Relaxed surfaces of Sc3NHf (R-3m)

Miller indices refer to the conventional cell with roughly a = 3.2 Å, c = 126.7 Å. A slab's termination, or an adsorbate's site, needn't be the most stable one. Unless it was free, the lattice is the bulk crystal's, which may come from another functional.

A (0001) slab (4 Hf, 4 N and 12 Sc atoms), relaxed in r2SCAN:
20
Lattice="3.2239 0 0 -1.612 2.792 0 0 0 54.0297" pbc="T T F"
Sc 0 0 7.523
N 0 1.861 8.632
Sc 1.612 0.931 10.011
N 0 0 11.298
Sc 0 1.861 12.496
Sc 1.612 0.931 15.36
Sc 0 1.861 18.008
Sc 1.612 0.931 20.717
Hf 0 1.861 23.268
Hf 1.612 0.931 25.761
Hf 0 1.861 28.269
Hf 1.612 0.931 30.762
Sc 0 1.861 33.313
Sc 1.612 0.931 36.022
Sc 0 1.861 38.671
Sc 1.612 0.931 41.533
N 0 0 42.732
Sc 0 1.861 44.018
N 1.612 0.931 45.398
Sc 0 0 46.506

A (1 0 -1 25) slab (20 Hf, 20 N and 60 Sc atoms), relaxed in r2SCAN:
100
Lattice="3.2239 0 0 -1.612 48.0436 0 0 0 25.8108" pbc="T T F"
Sc 1.612 2.248 7.604
Sc 0 8.654 7.655
Sc 1.612 5.582 7.924
N 1.612 10.031 7.872
Sc 1.612 17.868 7.878
Sc 1.612 33.01 7.901
Hf 1.612 44.358 7.906
Sc 0 26.819 7.997
Hf 0 38.744 8.05
Sc 1.612 47.513 8.003
Sc 0 11.618 8.138
N 0 19.233 8.074
N 1.612 13.194 8.221
Sc 0 30.212 8.21
Sc 1.612 20.862 8.32
Sc 0 14.595 8.364
N 0 22.408 8.395
Hf 0 41.819 8.404
Sc 1.612 23.854 8.519
Hf 1.612 36.205 8.459
Sc 0 3.717 9.978
Sc 1.612 9.832 10.099
Hf 0 45.755 10.147
N 0 11.366 10.275
Sc 0 19.105 10.278
Sc 1.612 28.357 10.262
Sc 0 34.309 10.329
Sc 1.612 0.856 10.44
Sc 0 6.898 10.411
Hf 1.612 39.999 10.362
Sc 1.612 12.952 10.466
N 0 14.576 10.542
N 1.612 20.617 10.465
Sc 0 22.226 10.63
Sc 1.612 16.034 10.743
N 1.612 23.831 10.722
Sc 1.612 31.534 10.686
Hf 1.612 43.168 10.691
Hf 0 37.404 10.796
Sc 0 25.308 10.884
Sc 0 11.224 12.495
Sc 1.612 5.081 12.552
Hf 1.612 47.16 12.567
N 1.612 12.719 12.703
Sc 1.612 20.524 12.661
Sc 0 14.324 12.828
Sc 0 29.698 12.811
Hf 0 41.432 12.756
Sc 0 2.278 12.924
N 1.612 15.947 12.94
N 0 21.997 12.87
Sc 1.612 35.665 12.882
Sc 1.612 8.246 12.997
Sc 1.612 23.62 12.982
Hf 0 44.556 13.049
Sc 0 17.42 13.15
N 0 25.226 13.107
Hf 1.612 38.829 13.239
Sc 1.612 26.72 13.315
Sc 0 32.863 13.255
Sc 1.612 12.636 14.926
Hf 1.612 0.54 15.01
Sc 0 6.409 15.122
N 0 14.113 15.088
Sc 0 21.91 15.067
Hf 1.612 42.82 15.114
Sc 1.612 15.717 15.18
N 0 17.327 15.346
N 1.612 23.368 15.269
Sc 0 24.993 15.344
Sc 1.612 31.047 15.397
Sc 0 37.087 15.365
Hf 1.612 45.989 15.444
Sc 1.612 3.635 15.478
Sc 0 9.586 15.546
Sc 1.612 18.839 15.533
N 1.612 26.579 15.534
Sc 0 28.112 15.71
Hf 0 40.233 15.658
Sc 1.612 34.228 15.828
Hf 0 1.739 17.347
Sc 0 14.09 17.291
N 1.612 15.535 17.415
Sc 1.612 23.35 17.446
Hf 0 44.169 17.402
Sc 0 17.082 17.491
Sc 1.612 7.731 17.598
N 0 24.751 17.589
N 1.612 18.711 17.737
Sc 1.612 26.328 17.671
Sc 1.612 11.124 17.812
Sc 1.612 38.475 17.805
Hf 0 47.243 17.756
Sc 0 4.933 17.906
Sc 0 20.076 17.932
N 0 27.914 17.937
Sc 0 32.363 17.883
Hf 1.612 41.63 17.9
Sc 1.612 29.291 18.153
Sc 0 35.696 18.202
